Relaxed structures from a DFT study of Si on N's site at the prismatic stacking fault on (11-20) in AlN (P63mc)

They can include metastable forms and reference structures, such as a clean host or a free molecule. Learned potentials proposed many of the starting structures, and made any amorphous part.

A guest at one site (Al120N119Si, charge -1), relaxed in r2SCAN:
240
Lattice="9.9579 0 0 0 10.7633 0 -2.4895 0 23.4933" pbc="T T T"
Al 0.213 0.887 0.716
Si 3.105 0.89 0.716
Al 5.345 0.888 0.716
N 8.154 0.891 0.716
Al 2.522 4.424 0.716
N 0.618 4.465 0.716
N 5.572 4.458 0.716
Al 7.472 4.483 0.716
N 3.088 6.236 0.716
Al 0.021 6.26 0.716
Al 4.987 6.254 0.716
N 8.075 6.277 0.716
Al 2.403 9.572 0.716
N 0.509 9.744 0.716
N 5.734 9.789 0.716
Al 7.61 9.829 0.716
Al 5.003 8.96 2.249
N 5.734 1.815 2.334
Al 7.609 1.8 2.297
Al 0.002 3.625 2.291
Al 5.005 3.556 2.285
N 8.084 3.63 2.279
N 0.607 7.13 2.29
Al 2.51 7.09 2.303
N 5.583 7.148 2.276
Al 7.476 7.16 2.277
N 3.1 8.846 2.319
Al 0.003 8.923 2.307
N 8.084 8.938 2.316
N 0.508 1.837 2.374
N 3.1 3.669 2.364
Al 2.401 1.921 2.522
Al 5.003 0.908 3.816
N 5.584 4.48 3.848
Al 7.475 4.484 3.836
Al 0.004 6.272 3.848
Al 4.996 6.271 3.836
N 8.066 6.277 3.846
N 0.617 9.857 3.836
Al 2.522 9.873 3.807
N 5.569 9.861 3.824
Al 7.47 9.858 3.834
Al 0 0.879 3.882
N 8.082 0.872 3.878
N 0.604 4.492 3.866
Al 2.504 4.519 3.895
N 3.102 6.279 3.887
N 3.1 0.912 3.961
N 0.604 1.792 5.431
N 5.582 1.791 5.406
Al 7.473 1.792 5.395
Al 0.009 3.582 5.398
N 3.09 3.593 5.434
Al 4.992 3.583 5.393
N 8.069 3.586 5.397
N 0.599 7.178 5.4
Al 2.501 7.197 5.401
N 5.581 7.178 5.394
Al 7.478 7.181 5.387
Al 0.016 8.971 5.387
N 3.088 8.983 5.4
Al 4.983 8.972 5.378
N 8.07 8.971 5.398
Al 2.503 1.799 5.469
Al 4.988 0.888 6.943
Al 7.475 4.496 6.936
Al 0.006 6.272 6.939
Al 4.986 6.274 6.935
N 8.067 6.287 6.946
N 0.598 9.862 6.949
Al 2.499 9.882 6.941
N 5.578 9.86 6.942
Al 7.475 9.877 6.936
Al 0.002 0.888 6.957
N 3.094 0.903 7.002
N 8.065 0.904 6.958
N 0.597 4.483 6.955
Al 2.495 4.506 6.958
N 5.579 4.482 6.95
N 3.088 6.295 6.957
N 0.604 1.792 8.507
Al 2.495 1.824 8.524
N 5.586 1.791 8.5
Al 7.474 1.819 8.499
Al 0.005 3.57 8.499
N 3.095 3.602 8.508
Al 4.987 3.57 8.497
N 8.073 3.599 8.494
N 0.605 7.172 8.494
Al 2.496 7.205 8.501
N 5.584 7.172 8.492
Al 7.475 7.2 8.492
Al 0.007 8.95 8.494
N 3.095 8.981 8.498
Al 4.986 8.951 8.491
N 8.073 8.979 8.492
Al 0.01 0.894 10.016
Al 4.992 0.897 10.015
N 3.099 0.965 10.033
N 8.074 0.961 10.017
N 0.606 4.429 10.017
N 5.586 4.428 10.017
Al 2.501 4.498 10.019
Al 7.48 4.494 10.01
Al 0.012 6.281 10.011
N 3.096 6.349 10.021
Al 4.991 6.281 10.011
N 8.075 6.346 10.014
N 0.607 9.805 10.015
N 5.585 9.806 10.014
Al 2.503 9.875 10.015
Al 7.48 9.871 10.01
Al 2.501 0.893 11.821
Al 7.479 0.893 11.812
N 0.606 0.959 11.812
N 5.586 0.96 11.815
N 3.096 4.43 11.817
N 8.074 4.427 11.811
Al 0.011 4.495 11.812
Al 4.991 4.495 11.814
N 0.606 6.348 11.813
Al 2.501 6.282 11.817
N 5.585 6.347 11.814
Al 7.48 6.28 11.812
N 3.095 9.803 11.818
N 8.074 9.804 11.812
Al 0.012 9.871 11.813
Al 4.99 9.871 11.814
Al 0.004 1.82 13.322
N 3.094 1.791 13.336
Al 4.984 1.819 13.329
N 8.071 1.79 13.329
N 0.603 3.599 13.329
Al 2.495 3.57 13.331
N 5.582 3.599 13.334
Al 7.472 3.569 13.326
Al 0.004 7.202 13.329
N 3.093 7.172 13.339
Al 4.984 7.201 13.332
N 8.071 7.171 13.334
Al 2.494 8.949 13.334
Al 7.473 8.95 13.33
N 0.603 8.979 13.334
N 5.582 8.98 13.336
N 0.597 0.906 14.862
Al 2.494 0.89 14.885
N 5.574 0.906 14.876
Al 7.47 0.889 14.877
Al 0.003 4.501 14.877
N 3.086 4.482 14.879
Al 4.982 4.498 14.886
N 8.064 4.482 14.875
N 0.596 6.289 14.876
Al 2.494 6.272 14.888
N 5.574 6.288 14.881
Al 7.471 6.272 14.884
Al 0.004 9.88 14.883
N 3.085 9.862 14.883
Al 4.982 9.879 14.887
N 8.064 9.863 14.878
Al 0.006 1.802 16.405
N 3.088 1.796 16.423
Al 4.985 1.799 16.429
N 8.064 1.797 16.412
N 0.597 3.594 16.413
Al 2.497 3.588 16.433
N 5.575 3.592 16.427
Al 7.474 3.589 16.428
Al 0.007 7.184 16.428
N 3.087 7.177 16.43
Al 4.985 7.18 16.436
N 8.065 7.177 16.425
N 0.597 8.973 16.423
Al 2.496 8.969 16.439
N 5.576 8.972 16.428
Al 7.475 8.969 16.433
N 0.605 0.895 17.925
Al 2.5 0.896 17.98
N 5.575 0.896 17.968
Al 7.472 0.896 17.965
N -1.893 4.489 17.97
Al 0.007 4.496 17.964
N 3.089 4.489 17.977
Al 4.987 4.486 17.987
N 0.598 6.287 17.969
Al 2.498 6.282 17.989
N 5.577 6.279 17.98
Al 7.476 6.281 17.983
N -1.891 9.868 17.976
Al 0.01 9.872 17.982
N 3.088 9.866 17.985
Al 4.987 9.867 17.987
N -1.886 1.794 19.495
Al 0.014 1.796 19.457
N 3.092 1.793 19.521
Al 4.984 1.789 19.531
N 0.601 3.59 19.492
Al 2.503 3.584 19.534
N 5.58 3.583 19.53
Al 7.477 3.583 19.527
N -1.89 7.18 19.526
Al 0.012 7.194 19.525
N 3.091 7.18 19.533
Al 4.988 7.178 19.538
N 0.599 8.98 19.526
Al 2.493 8.974 19.549
N 5.581 8.968 19.528
Al 7.484 8.972 19.538
N 0.61 0.91 20.965
N 5.593 0.871 21.048
Al 7.469 0.879 21.044
Al 0.015 4.518 21.031
N 0.612 6.277 21.038
Al 2.513 0.908 21.11
N -1.885 4.493 21.059
N 3.095 4.481 21.077
Al 4.985 4.483 21.089
Al 2.506 6.272 21.09
N 5.577 6.275 21.08
Al 7.473 6.273 21.077
N -1.872 9.857 21.089
Al 0.033 9.872 21.119
N 3.079 9.862 21.102
Al 4.98 9.857 21.091
Al -0.089 1.921 22.404
N -1.982 1.837 22.552
N 3.245 1.815 22.592
Al 5.12 1.8 22.628
Al 2.515 3.556 22.641
N 5.594 3.629 22.646
Al 7.47 3.625 22.634
N 0.611 3.668 22.562
N -1.883 7.13 22.636
Al 0.02 7.09 22.622
Al 4.987 7.16 22.649
N 0.61 8.846 22.607
N 5.595 8.938 22.609
Al 7.471 8.923 22.618
N 3.094 7.148 22.65
Al 2.513 8.96 22.677

A guest at one site (Al120N119Si, charge -1), relaxed in r2SCAN:
240
Lattice="9.9579 0 0 0 10.7633 0 -2.4895 0 23.4933" pbc="T T T"
Al 5.003 0.888 0.696
Al 7.609 4.491 0.745
Al 5.004 6.247 0.732
Al 0.002 6.315 0.739
N 8.084 6.32 0.727
N 0.607 9.821 0.737
N 5.583 9.839 0.723
Al 7.476 9.851 0.724
N 3.1 0.773 0.766
Al 0.003 0.85 0.755
N 8.084 0.866 0.764
N 0.507 4.527 0.821
N 5.735 4.506 0.781
N 3.1 6.359 0.811
Al 2.51 9.781 0.751
Al 2.4 4.611 0.969
N 0.617 1.785 2.284
Al 2.522 1.8 2.254
N 5.569 1.789 2.272
Al 7.47 1.785 2.282
Al 0 3.57 2.329
Al 5.003 3.599 2.263
N 8.083 3.562 2.325
N 0.604 7.183 2.313
Al 2.504 7.209 2.342
N 5.584 7.172 2.296
Al 7.474 7.174 2.284
Al 0.004 8.963 2.296
N 3.102 8.968 2.335
Al 4.996 8.963 2.283
N 8.066 8.966 2.294
N 3.1 3.602 2.408
Al 0.015 0.9 3.835
N 3.088 0.908 3.847
Al 4.983 0.901 3.825
N 8.07 0.896 3.845
Al 7.473 4.481 3.842
Al 0.008 6.274 3.846
Al 4.992 6.275 3.84
N 8.069 6.275 3.843
N 0.599 9.87 3.847
Al 2.501 9.886 3.848
N 5.581 9.87 3.841
Al 7.477 9.87 3.835
N 0.603 4.484 3.877
Al 2.503 4.488 3.917
N 5.581 4.483 3.852
N 3.09 6.282 3.88
N 0.598 1.795 5.398
Al 2.5 1.801 5.392
N 5.578 1.792 5.391
Al 7.476 1.797 5.386
Al 0.004 3.585 5.407
N 3.094 3.588 5.45
Al 4.99 3.586 5.394
N 8.065 3.589 5.406
N 0.597 7.179 5.403
Al 2.497 7.189 5.409
N 5.579 7.178 5.399
Al 7.477 7.179 5.386
Al 0.007 8.97 5.39
N 3.088 8.98 5.406
Al 4.988 8.971 5.385
N 8.067 8.972 5.394
Al 0.005 0.889 6.937
N 3.086 0.906 6.95
Al 4.984 0.89 6.933
N 8.065 0.905 6.944
Al 7.472 4.498 6.941
Al 0.004 6.272 6.941
Al 4.985 6.272 6.939
N 8.065 6.289 6.945
N 0.596 9.863 6.946
Al 2.495 9.883 6.943
N 5.576 9.863 6.943
Al 7.473 9.879 6.934
N 0.596 4.483 6.958
Al 2.494 4.501 6.966
N 5.577 4.482 6.951
N 3.086 6.291 6.96
N 0.604 1.789 8.49
Al 2.496 1.82 8.496
N 5.582 1.789 8.489
Al 7.473 1.818 8.491
Al 0.003 3.568 8.498
N 3.095 3.597 8.508
Al 4.985 3.569 8.496
N 8.071 3.597 8.493
N 0.604 7.174 8.492
Al 2.495 7.205 8.501
N 5.583 7.173 8.491
Al 7.473 7.202 8.491
Al 0.005 8.952 8.492
N 3.094 8.983 8.494
Al 4.985 8.952 8.492
N 8.072 8.981 8.488
Al 0.011 0.896 10.009
Al 4.99 0.896 10.009
N 3.096 0.962 10.014
N 8.074 0.962 10.01
N 0.606 4.427 10.011
N 5.585 4.427 10.013
Al 2.501 4.493 10.018
Al 7.478 4.493 10.008
Al 0.011 6.28 10.008
N 3.096 6.348 10.017
Al 4.99 6.28 10.01
N 8.074 6.346 10.009
N 0.606 9.807 10.011
N 5.585 9.807 10.012
Al 2.501 9.875 10.012
Al 7.48 9.873 10.008
Al 2.501 0.897 11.814
Al 7.48 0.896 11.81
N 0.606 0.962 11.808
N 5.585 0.963 11.809
N 3.097 4.429 11.813
N 8.074 4.426 11.805
Al 0.01 4.494 11.804
Al 4.99 4.494 11.811
N 0.606 6.347 11.805
Al 2.501 6.281 11.814
N 5.585 6.347 11.81
Al 7.479 6.28 11.809
N 3.096 9.807 11.812
N 8.074 9.807 11.808
Al 0.011 9.875 11.81
Al 4.99 9.874 11.812
Al 0.006 1.819 13.325
N 3.093 1.789 13.333
Al 4.984 1.818 13.329
N 8.072 1.789 13.329
N 0.605 3.597 13.313
Al 2.495 3.569 13.327
N 5.582 3.597 13.327
Al 7.472 3.568 13.32
Al 0.005 7.205 13.32
N 3.094 7.174 13.332
Al 4.984 7.202 13.329
N 8.072 7.173 13.326
N 0.604 8.982 13.327
Al 2.495 8.952 13.33
N 5.582 8.981 13.332
Al 7.473 8.951 13.327
N 0.597 0.906 14.871
Al 2.494 0.89 14.888
N 5.576 0.905 14.876
Al 7.473 0.889 14.883
Al 0.004 4.501 14.855
N 3.088 4.482 14.872
Al 4.983 4.498 14.879
N 8.064 4.483 14.861
N 0.597 6.291 14.862
Al 2.495 6.272 14.883
N 5.575 6.289 14.876
Al 7.472 6.272 14.878
Al 0.005 9.883 14.878
N 3.087 9.863 14.878
Al 4.984 9.879 14.886
N 8.065 9.863 14.874
Al 0.011 1.801 16.429
N 3.088 1.792 16.431
Al 4.987 1.797 16.434
N 8.067 1.795 16.422
N 0.605 3.588 16.371
Al 2.501 3.586 16.428
N 5.576 3.589 16.414
Al 7.472 3.585 16.412
Al 0.007 7.189 16.412
N 3.089 7.178 16.423
Al 4.987 7.179 16.435
N 8.065 7.178 16.416
N 0.598 8.98 16.415
Al 2.498 8.971 16.436
N 5.577 8.972 16.426
Al 7.476 8.97 16.43
N -1.886 4.484 17.943
Al 0.014 4.488 17.904
N 0.601 6.282 17.941
N 0.599 0.908 17.974
Al 2.493 0.901 17.996
N 5.581 0.896 17.976
Al 7.484 0.9 17.985
N 3.092 4.483 17.969
Al 4.984 4.481 17.978
Al 2.503 6.275 17.981
N 5.58 6.275 17.978
Al 7.477 6.274 17.974
N -1.89 9.87 17.973
Al 0.012 9.886 17.973
N 3.091 9.87 17.981
Al 4.988 9.87 17.986
N 0.61 3.602 19.412
N -1.872 1.784 19.536
N 3.079 1.789 19.549
Al 4.98 1.785 19.539
N 5.593 3.562 19.495
Al 7.469 3.57 19.491
N -1.885 7.183 19.507
Al 0.015 7.209 19.479
N 3.095 7.172 19.525
Al 4.985 7.174 19.537
N 0.612 8.968 19.486
Al 2.506 8.963 19.537
N 5.577 8.966 19.527
Al 7.473 8.963 19.524
Al 0.033 1.8 19.566
Al 2.513 3.599 19.558
Al -0.089 4.612 20.851
N -1.982 4.527 21
N 3.245 4.506 21.04
N 0.611 6.359 21.01
N 0.61 0.773 21.054
Al 2.513 0.888 21.125
N 5.595 0.866 21.057
Al 7.471 0.85 21.066
Al 5.12 4.491 21.075
Al 2.515 6.247 21.089
N 5.594 6.32 21.094
Al 7.47 6.316 21.081
N -1.883 9.821 21.083
Al 0.02 9.781 21.07
N 3.094 9.839 21.098
Al 4.987 9.85 21.096
Al -0.086 1.499 22.657
N -1.981 1.671 22.657
N 3.245 1.716 22.657
Al 5.12 1.756 22.657
Al -2.277 3.578 22.657
Si 0.616 3.581 22.657
Al 2.857 3.579 22.657
N 5.664 3.581 22.657
Al 0.033 7.115 22.657
N 3.082 7.149 22.657
N -1.872 7.155 22.657
Al 4.983 7.174 22.657
N 0.599 8.927 22.657
Al 2.498 8.944 22.657
N 5.586 8.968 22.657
Al 7.49 8.95 22.657
